Relaxed structures: CsY2F7

In CsY2F7, every F atom was replaced by H or Br. Each began in the structure of CsY2F7, and the atoms and the lattice relaxed within its symmetry.

CsY2F7 (Cmmm), relaxed in PBEsol (Quantum ESPRESSO):
{"group": "Cmmm", "cell": {"a": 6.974, "b": 11.465, "c": 4.364}, "sites": [["Cs", "2a", 0, 0, 0], ["F", "2c", 0, 0.5, 0.5], ["F", "4i", 0, 0.2989, 0], ["F", "8q", 0.1887, 0.1483, 0.5], ["Y", "4j", 0, 0.3082, 0.5]]}

CsY2F7 (Cmmm), relaxed in r2SCAN (VASP):
{"group": "Cmmm", "cell": {"a": 6.999, "b": 11.53, "c": 4.386}, "sites": [["Cs", "2a", 0, 0, 0], ["F", "2c", 0, 0.5, 0.5], ["F", "4i", 0, 0.299, 0], ["F", "8q", 0.1888, 0.1484, 0.5], ["Y", "4j", 0, 0.3084, 0.5]]}

CsY2F7 (Cmmm), relaxed in LDA (GPAW):
{"group": "Cmmm", "cell": {"a": 6.857, "b": 11.208, "c": 4.295}, "sites": [["Cs", "2a", 0, 0, 0], ["F", "2c", 0, 0.5, 0.5], ["F", "4i", 0, 0.2945, 0], ["F", "8q", 0.189, 0.1463, 0.5], ["Y", "4j", 0, 0.3073, 0.5]]}

CsY2H7 (Cmmm), relaxed in PBEsol (Quantum ESPRESSO):
{"group": "Cmmm", "cell": {"a": 6.732, "b": 11.345, "c": 4.288}, "sites": [["Cs", "2a", 0, 0, 0], ["H", "2c", 0, 0.5, 0.5], ["H", "4i", 0, 0.2874, 0], ["H", "8q", 0.184, 0.1539, 0.5], ["Y", "4j", 0, 0.309, 0.5]]}

CsY2H7 (Cmmm), relaxed in r2SCAN (VASP):
{"group": "Cmmm", "cell": {"a": 6.784, "b": 11.486, "c": 4.342}, "sites": [["Cs", "2a", 0, 0, 0], ["H", "2c", 0, 0.5, 0.5], ["H", "4i", 0, 0.3006, 0], ["H", "8q", 0.1845, 0.1556, 0.5], ["Y", "4j", 0, 0.3099, 0.5]]}

CsY2H7 (Cmmm), relaxed in LDA (GPAW):
{"group": "Cmmm", "cell": {"a": 6.666, "b": 11.217, "c": 4.228}, "sites": [["Cs", "2a", 0, 0, 0], ["H", "2c", 0, 0.5, 0.5], ["H", "4i", 0, 0.2824, 0], ["H", "8q", 0.1838, 0.1529, 0.5], ["Y", "4j", 0, 0.3088, 0.5]]}

CsY2Br7 (Cmmm), relaxed in PBEsol (Quantum ESPRESSO):
{"group": "Cmmm", "cell": {"a": 8.853, "b": 14.3, "c": 5.536}, "sites": [["Br", "2c", 0, 0.5, 0.5], ["Br", "4i", 0, 0.2939, 0], ["Br", "8q", 0.1882, 0.1391, 0.5], ["Cs", "2a", 0, 0, 0], ["Y", "4j", 0, 0.3023, 0.5]]}

CsY2Br7 (Cmmm), relaxed in LDA (GPAW):
{"group": "Cmmm", "cell": {"a": 8.746, "b": 14.026, "c": 5.457}, "sites": [["Br", "2c", 0, 0.5, 0.5], ["Br", "4i", 0, 0.2902, 0], ["Br", "8q", 0.1884, 0.1374, 0.5], ["Cs", "2a", 0, 0, 0], ["Y", "4j", 0, 0.3018, 0.5]]}
